Relaxed structures: amorphous In45Sn25Zr19Mg11 oxide

A learned potential made each cell by melting and quenching, and DFT then relaxed it at 0 K.

A cell of the glass, with its volume free (In16Mg4O60Sn9Zr7), relaxed in r2SCAN+rVV10:
96
Lattice="10.7241 0 0 0 10.7241 0 0 0 10.7241" pbc="T T T"
O 10.531 9.358 0.018
O 2.472 7.711 0.366
O 9.935 1.451 0.542
O 10.117 6.743 0.538
O 2.183 10.372 0.454
O 5.222 9.698 0.638
O 4.434 2.17 0.695
Sn 8.887 5.224 0.729
O 7.049 4.216 0.889
O 1.805 5.193 1.113
O 4.417 5.306 1.177
O 7.17 1.293 1.3
In 1.124 3.223 1.628
Mg 0.944 6.963 1.577
Zr 0.22 10.663 1.662
In 3.736 8.612 1.809
Sn 6.978 9.076 1.773
O 9.887 3.997 2.033
In 5.302 1.004 2.2
Zr 6.133 5.409 2.319
O 7.985 6.265 2.333
O 5.668 7.588 2.277
O 1.576 1.363 2.412
In 8.414 2.477 2.489
O 8.845 8.942 2.486
Sn 3.074 5.378 2.735
O 9.533 0.784 2.91
O 2.556 7.271 3.022
O 10.721 6.695 3.309
O 0.986 9.657 3.287
O 3.909 10.056 3.259
O 6.455 10.261 3.31
O 6.941 3.803 3.531
O 1.825 4.04 3.548
O 4.177 1.936 3.654
O 4.71 5.12 3.839
Sn 8.838 7.424 3.787
Zr 2.504 0.729 4.166
In 10.647 4.817 4.191
Mg 1.094 7.977 4.348
O 9.348 3.153 4.484
In 9.768 10.424 4.571
O 7.141 8.146 4.908
Zr 5.408 9.389 4.93
O 8.81 5.835 5.035
In 4.54 3.419 5.073
O 0.76 0.823 5.231
O 9.847 8.488 5.23
Zr 7.673 4.149 5.416
O 3.41 10.179 5.71
O 3.061 2.136 5.936
O 4.595 7.803 6.01
In 10.461 2.407 6.134
O 6.284 2.73 6.081
O 1.509 7.297 6.124
O 0.636 4.496 6.192
O 6.015 0.009 6.344
O 8.987 0.666 6.265
O 3.901 4.807 6.548
O 6.796 5.62 6.828
In 7.998 7.645 6.75
O 8.693 3.31 7.003
In 2.814 8.662 7.009
In 4.223 0.819 7.166
Zr 7.427 1.492 7.413
In 2.504 3.519 7.508
Sn 0.61 6.133 7.466
Sn 4.928 6.318 7.465
Mg 10.148 10.432 7.686
O 9.354 6.33 7.818
O 0.829 2.197 7.883
O 8.899 8.999 8.067
O 1.367 9.965 8.058
O 6.251 7.87 8.215
In 8.011 4.782 8.504
O 3.419 7.317 8.507
O 3.932 2.312 8.617
O 1.69 4.997 8.719
O 9.172 1.098 8.778
O 3.976 10.115 8.796
O 7.002 2.998 8.876
O 6.6 0.454 8.999
O 0.544 7.517 8.967
O 4.836 5.162 9.214
Sn 5.827 9.412 9.385
Sn 10.507 2.396 9.565
Zr 9.26 7.855 9.717
O 9.589 4.122 9.849
Sn 1.605 9.008 9.79
O 7.877 6.305 10.013
In 3.045 5.841 10.116
In 3.137 1.168 10.177
In 5.512 3.426 10.185
Mg 8.108 0.649 10.411
O 1.592 2.6 10.437
O 7.679 9.222 10.588

A cell of the glass, with its volume free (In16Mg4O60Sn9Zr7), relaxed in r2SCAN+rVV10:
96
Lattice="10.7845 0 0 0 10.7845 0 0 0 10.7845" pbc="T T T"
Sn 1.638 8.567 0.065
O 3.932 1.078 0.233
Mg 10.59 3.799 0.382
Zr 3.149 5.837 0.408
In 5.449 10.421 0.373
In 8.482 1.346 0.492
Sn 5.842 3.748 0.525
Mg 6.786 6.896 0.511
Zr 9.174 9.118 0.454
O 1.748 4.292 0.716
O 3.609 8.88 0.718
In 2.656 2.471 1.049
O 0.315 9.588 1.215
O 9.501 5.133 1.252
O 6.951 2.406 1.526
O 1.385 6.944 1.505
O 6.602 5.24 1.679
O 8.22 10.442 1.667
O 8.701 7.638 1.843
O 9.779 2.591 1.893
O 4.458 3.305 2.12
O 6.205 8.012 2.072
O 3.814 6.389 2.375
Sn 10.308 6.507 2.409
O 5.225 10.611 2.426
O 1.581 1.418 2.53
In 8.252 4.043 2.606
Sn 4.44 8.695 2.622
In 1.023 10.136 3.09
O 2.594 8.766 3.22
Zr 5.477 1.711 3.315
In 5.026 5.02 3.55
Sn 7.489 7.306 3.472
Sn 10.775 2.156 3.588
Mg 8.267 10.643 3.615
O 0.657 5.4 3.725
Zr 2.124 6.821 3.714
O 0.094 8.072 3.719
O 10.089 0.331 3.909
O 6.497 3.556 3.882
O 8.857 5.887 3.854
O 9.201 3.233 4.442
O 7.045 1.112 4.508
O 7.828 8.952 4.549
O 4.076 1.803 4.595
O 6.227 6.373 4.66
O 4.776 8.76 4.66
O 3.41 5.535 4.843
O 1.007 3.066 5.034
O 1.545 10.32 5.139
In 10.347 4.796 5.501
O 1.85 7.482 5.636
Zr 7.478 2.86 5.659
In 0.102 8.793 5.757
In 2.605 2.139 5.938
Sn 6.338 9.132 5.902
In 3.227 9.631 6.058
O 5.977 3.911 6.395
Mg 6.613 5.797 6.533
O 5.109 10.567 6.559
O 8.563 4.572 6.696
Zr 2.994 6.078 6.712
O 1.008 5.376 7.067
O 9.817 7.402 7.069
O 7.578 10.14 7.187
O 3.022 3.791 7.306
O 6.702 7.678 7.268
O 2.348 0.617 7.362
O 3.548 8.039 7.355
O 10.377 10.012 7.354
O 7.577 1.981 7.491
O 10.609 2.326 7.553
O 4.8 5.845 7.693
Sn 6.288 0.558 8.146
In 8.696 8.768 8.217
In 5.009 3.839 8.272
O 4.732 1.792 8.401
In 1.249 3.595 8.415
In 8.772 3.457 8.539
In 0.165 6.557 8.634
Zr 0.099 0.634 8.664
In 5.056 7.746 8.752
Sn 3.242 0.621 9.175
O 4.891 9.917 9.166
O 10.453 4.686 9.34
O 1.712 10.095 9.54
O 6.853 3.956 9.566
O 1.729 1.984 9.706
O 2.198 6.824 9.677
O 9.384 10.486 9.742
O 9.735 2.293 10.006
O 7.681 8.202 10.047
O 6.845 0.704 10.082
O 10.543 7.964 10.059
O 4.121 4.098 10.328
O 5.012 6.639 10.49

A cell of the glass, with its volume free (In18Mg4O65Sn10Zr7), relaxed in r2SCAN+rVV10:
104
Lattice="10.9874 0 0 0 10.9874 0 0 0 10.9874" pbc="T T T"
Sn 9.997 3.807 0.029
O 1.764 0.713 0.063
Mg 7.926 1.688 0.46
In 2.701 9.867 0.486
O 9.918 1.91 0.587
Zr 0.54 6.726 0.687
Sn 6.585 7.332 0.759
O 4.427 0.043 0.864
O 7.96 8.769 1.037
Zr 3.733 2.09 1.149
O 6.031 2.116 1.096
O 1.724 8.234 1.275
O 10.251 10.214 1.377
In 6.433 4.213 1.57
O 10.854 4.806 1.588
O 4.632 7.399 1.593
Zr 0.4 1.042 1.691
O 1.862 2.629 1.865
O 7.329 6.118 2.12
O 10.394 7.278 2.255
O 8.128 0.817 2.379
O 8.433 3.959 2.429
O 4.52 3.75 2.497
O 1.672 10.648 2.562
In 6.069 0.79 2.778
In 8.566 9.685 2.795
O 2.236 5.867 2.993
Zr 1.306 4.158 3.172
Zr 9.203 5.807 3.213
In 0.778 8.695 3.161
O 4.072 1.284 3.315
O 10.811 1.931 3.505
O 6.567 9.958 3.616
In 8.697 2.424 3.675
In 3.746 6.928 3.867
O 8.519 7.76 3.986
O 2.796 8.776 3.968
O 10.108 9.986 4.182
Zr 2.937 10.777 4.175
O 10.84 4.99 4.295
O 6.468 2.287 4.359
Sn 4.543 3.106 4.456
O 2.524 3.48 4.732
O 5.548 7.525 4.674
O 8.298 5.214 4.979
O 0.313 7.783 5.009
O 5.185 4.856 5.247
O 1.737 0.684 5.413
In 10.609 0.677 5.437
Zr 6.107 9.405 5.478
O 4.438 10.483 5.497
Sn 6.753 6.199 5.555
Sn 9.489 8.463 5.609
O 8.921 2.067 5.655
In 0.911 6.119 6.036
O 3.076 6.52 6.1
O 4.516 2.083 6.31
O 7.543 8.094 6.384
In 6.721 1.945 6.537
In 1.869 2.598 6.557
O 7.086 10.819 6.599
O 9.992 10.052 6.786
O 0.53 4.359 7.03
Mg 4.468 5.109 7.152
O 10.131 7.374 7.239
O 0.075 1.682 7.296
In 9.69 3.287 7.339
O 4.89 8.799 7.417
O 2.142 9.403 7.395
O 6.24 6.107 7.487
In 3.777 10.734 7.463
O 3.028 3.909 7.832
Sn 3.154 7.703 7.829
O 5.774 3.544 8.032
O 8.746 4.963 8.147
In 8.567 0.028 8.161
O 2.565 1.295 8.219
O 8.131 2.062 8.154
O 1.357 6.828 8.207
In 0.308 9.027 8.253
In 6.534 7.972 8.471
Sn 4.227 2.432 8.634
O 5.135 0.607 8.831
O 4.078 6.241 8.847
Sn 9.377 6.728 8.948
O 8.427 8.899 8.896
In 1.541 4.832 9.024
In 6.923 4.714 9.249
Mg 0.824 1.27 9.287
O 10.49 10.692 9.364
O 0.357 3.184 9.645
O 3.025 8.458 9.912
O 7.671 6.637 9.983
O 10.506 5.595 10.157
O 10.545 8.063 10.194
O 7.762 0.071 10.333
O 5.716 8.537 10.329
Mg 5.785 10.583 10.416
O 3.831 3.036 10.463
Sn 9.253 9.666 10.708
O 7.984 3.684 10.787
Sn 3.864 6.752 10.799
O 2.187 5.67 10.924
O 5.608 5.5 10.972

A cell of the glass, with its volume free (In16Mg4O60Sn9Zr7), relaxed in r2SCAN+rVV10:
96
Lattice="10.7285 0 0 0 10.7285 0 0 0 10.7285" pbc="T T T"
In 8.986 6.199 0.041
In 0.41 3.882 0.14
Mg 1.231 7.249 0.068
O 4.969 9.842 0.209
O 10.115 7.931 0.474
Sn 3.46 2.668 0.921
O 9.169 10.57 0.902
O 4.819 4.265 0.969
O 7.159 5.545 0.989
O 5.016 7.349 1.183
O 1.785 9.114 1.185
Sn 3.653 5.873 1.281
O 7.168 8.477 1.377
O 2.962 0.791 1.502
O 10.685 2.3 1.451
O 2.119 4.069 1.48
O 7.28 2.784 1.572
O 10.207 5.165 1.575
O 1.993 6.736 1.915
In 8.843 1.53 1.978
In 9.119 8.928 2.145
Mg 5.432 9.262 2.12
Zr 6.585 6.676 2.675
O 3.983 2.716 2.965
In 5.898 3.512 2.961
O 5.489 0.218 3.063
In 0.804 3.09 3.111
O 4.544 5.56 3.246
In 0.521 6.012 3.236
In 1.931 8.591 3.21
Sn 3.603 0.828 3.502
O 10.626 8.15 3.456
O 8.774 0.15 3.641
O 8.201 7.557 3.553
O 7.108 4.969 3.826
O 5.586 8.132 3.764
O 9.633 2.811 4.188
O 1.452 1.511 4.305
O 3.035 9.876 4.316
O 1.787 4.42 4.427
In 6.884 0.102 4.606
O 6.7 2.289 4.627
O 2.008 7.025 4.601
O 9.847 5.745 4.754
Sn 3.452 5.763 4.978
In 10.262 0.81 5.134
Zr 8.536 4.271 5.118
Zr 9.376 7.755 5.256
O 3.941 1.531 5.431
Mg 2.408 2.858 5.539
O 10.511 9.514 5.746
In 6.047 8.071 5.79
O 7.913 9.206 5.793
O 4.071 4.079 5.974
Sn 5.541 2.742 6.169
O 5.612 10.165 6.225
O 7.686 6.64 6.262
O 4.584 6.732 6.37
In 3.566 10.494 6.565
O 8.835 1.203 6.726
O 7.12 3.888 6.744
O 9.717 4.18 6.87
O 2.675 8.629 6.874
O 10.664 7.212 7.028
O 1.45 0.408 7.094
O 1.722 3.247 7.335
O 2.45 5.689 7.435
Sn 0.813 9.105 7.459
Zr 0.426 5.342 7.595
In 8.31 10.113 7.632
O 4.813 2.157 7.884
In 6.92 5.854 8.043
In 8.647 2.854 8.128
In 3.591 4.019 8.308
Zr 3.402 7.287 8.289
Sn 1.289 1.727 8.599
O 10.027 9.678 8.602
O 5.296 7.674 8.663
O 3.793 10.654 8.736
O 5.411 4.727 9.005
O 6.865 9.998 9.075
Sn 5.563 0.778 9.288
O 10.413 2.678 9.256
O 1.87 8.5 9.284
O 7.197 2.047 9.361
O 8.165 4.567 9.423
O 7.778 7.286 9.399
O 0.226 5.614 9.568
O 2.496 2.931 9.825
O 1.248 0.379 10.028
O 3.009 6.246 10.11
Sn 6.302 8.35 10.265
Mg 10.485 9.821 10.475
Zr 6.583 3.767 10.562
Zr 2.865 10.089 10.62
O 5.095 2.067 10.702

A cell of the glass, with its volume free (In16Mg4O60Sn9Zr7), relaxed in r2SCAN+rVV10:
96
Lattice="10.773 0 0 0 10.773 0 0 0 10.773" pbc="T T T"
O 7.437 8.801 0.013
In 1.636 8.108 0.217
Zr 6.76 1.775 0.409
O 1.49 2.485 0.435
In 7.658 4.779 0.463
In 5.523 9.539 0.474
In 4.081 6.311 0.568
O 3.792 0.008 0.765
Sn 10.105 1.999 0.918
In 9.132 8.002 0.941
O 9.702 3.95 1.221
Zr 3.434 3.279 1.473
Sn 0.59 5.076 1.502
O 2.04 6.491 1.628
O 4.193 8.248 1.568
O 1.437 9.676 1.622
O 5.329 2.47 1.813
O 8.268 1.651 1.946
O 4.234 5.032 2.21
O 10.148 6.502 2.217
O 9.373 9.564 2.33
O 6.246 10.506 2.343
O 7.38 4.642 2.502
O 7.561 7.514 2.51
Zr 3.234 9.885 2.554
O 3.074 1.485 2.678
O 1.745 3.826 2.665
O 10.568 1.815 3.014
Sn 7.606 9.354 3.317
Mg 2.975 6.531 3.412
Mg 0.269 9.404 3.377
In 8.624 6.025 3.56
In 5.091 1.431 3.681
In 5.705 4.609 3.721
Sn 8.725 1.721 3.876
Sn 1.588 1.991 3.893
O 2.541 8.39 3.916
O 1.561 10.734 4.191
O 4.329 10.397 4.272
O 6.826 2.284 4.461
O 4.288 3.319 4.664
O 4.457 6.071 4.673
O 8.486 10.693 4.679
O 1.857 5.744 4.852
O 10.19 8.423 4.926
O 7.106 5.725 5.041
O 7.166 8.585 5.166
O 9.753 5.258 5.266
Sn 2.935 9.58 5.517
O 1.692 2.95 5.593
O 9.072 2.547 5.689
Zr 3.188 4.72 5.926
In 0.463 6.846 5.855
In 5.69 7.227 5.898
Zr 8.892 9.214 6.364
Sn 7.069 2.136 6.495
In 10.71 3.6 6.599
O 4.567 8.879 6.639
Sn 8.2 5.418 6.717
O 2.487 0.16 6.835
O 5.344 1.134 6.829
O 1.841 8.241 6.797
O 6.681 3.926 7.144
O 9.52 7.153 7.217
O 4.204 6.026 7.292
Mg 3.537 1.642 7.356
O 1.293 5.051 7.506
O 10.198 10.231 7.478
O 7.883 0.706 7.555
O 3.563 3.577 7.697
O 6.731 6.405 7.676
Mg 1.221 9.842 7.791
O 7.555 8.897 7.899
O 9.327 4.476 8.021
In 5.986 10.295 8.008
In 3.476 7.84 8.192
O 0.409 2.412 8.319
In 9.631 1.026 8.727
In 5.251 4.608 8.672
In 10.355 6.11 8.99
O 2.912 1.64 9.22
Zr 1.932 3.567 9.159
Sn 6.992 7.531 9.314
O 5.195 8.651 9.264
O 2.16 9.555 9.437
O 2.811 6.862 9.817
O 6.067 0.433 9.965
O 6.41 3.465 10.168
O 8.492 6.316 10.163
O 10.57 7.852 10.182
O 8.635 2.037 10.254
O 0.777 4.94 10.262
O 5.848 6.054 10.259
O 3.574 4.164 10.431
O 10.727 0.444 10.55
Zr 2.096 0.471 10.551

A cell of the glass, with its volume free (In18Mg4O63Sn9Zr7), relaxed in r2SCAN+rVV10:
101
Lattice="11.0267 0 0 0 11.0267 0 0 0 11.0267" pbc="T T T"
In 9.842 3.104 0.337
Zr 1.665 5.587 0.403
O 5.672 1.4 0.632
In 5.023 5.977 0.585
Zr 1.451 0.904 0.771
O 8.422 4.656 0.772
In 4.168 3.026 0.927
O 0.983 7.359 0.868
O 0.63 3.863 1.036
In 8.036 8.151 0.981
O 8.621 1.563 1.069
O 1.618 10.044 1.074
In 5.478 10.334 1.114
O 3.258 4.919 1.46
O 9.64 9.666 1.511
Sn 6.889 1.986 2.06
O 6.145 8.517 2.104
O 2.576 2.218 2.317
O 6.205 5.713 2.331
O 0.122 1.439 2.372
In 0.592 8.69 2.388
O 4.241 10.998 2.628
Sn 8.255 5.087 2.723
O 8.581 7.077 2.713
O 7.257 0.247 2.943
In 9.386 0.22 2.924
O 5.171 2.819 2.878
Zr 0.909 3.326 3.029
O 2.664 8.114 2.963
O 7.733 3.226 3.319
O 10.175 4.448 3.272
Zr 6.544 7.453 3.741
Sn 3.822 1.568 3.871
In 3.6 9.636 4.041
O 10.871 9.938 4.003
O 1.813 4.918 4.142
O 0.444 7.288 4.33
In 5.621 4.29 4.407
O 4.612 6.431 4.416
O 7.948 8.974 4.404
O 2.362 0.255 4.461
O 7.301 5.574 4.533
Sn 2.474 6.786 4.464
Mg 6.671 10.474 4.614
O 9.654 1.137 4.794
O 5.398 8.891 4.884
O 1.069 2.581 4.996
O 5.017 0.502 5.122
Sn 0.535 0.617 5.093
O 3.955 3.152 5.12
In 10.739 5.284 5.111
Zr 9.698 8.415 5.108
O 9.259 6.585 5.635
O 2.842 8.492 5.733
In 8.416 2.261 6.097
O 7.331 0.472 6.205
O 6.735 3.64 6.198
In 2.445 3.901 6.253
Sn 4.695 7.539 6.316
O 9.497 4.004 6.394
O 3.3 6.022 6.504
O 6.545 7.04 6.607
Zr 7.798 5.46 6.687
O 0.925 5.219 6.821
O 0.689 10.738 6.851
O 9.512 8.964 6.956
Sn 5.506 0.492 7.109
O 3.537 0.193 7.458
Mg 8.379 10.455 7.613
In 2.336 9.558 7.67
O 9.275 1.252 7.83
O 1.067 2.4 8.065
O 4.103 8.16 8.131
O 6.449 9.998 8.069
O 3.393 3.807 8.185
In 10.755 4.198 8.183
O 9.293 6.132 8.196
In 2.495 6.245 8.439
O 5.162 1.877 8.474
O 6.932 4.995 8.531
Sn 11.024 0.681 8.558
Zr 3.029 1.801 8.74
Mg 5.429 3.796 8.726
In 10.205 7.975 8.759
O 1.309 8.082 8.761
O 9.816 10.077 9.219
O 1.754 0.033 9.373
In 5.713 8.691 9.485
O 9.3 3.83 9.553
O 1.039 5.215 9.569
Sn 8.214 5.607 9.931
O 3.267 6.661 10.437
O 10.777 1.276 10.608
O 6.593 7.012 10.551
O 9.274 7.261 10.551
O 2.858 1.969 10.723
O 5.298 4.153 10.658
O 4.251 9.392 10.768
Mg 2.444 8.581 10.884
O 7.204 9.819 10.899
In 8.998 10.891 10.901
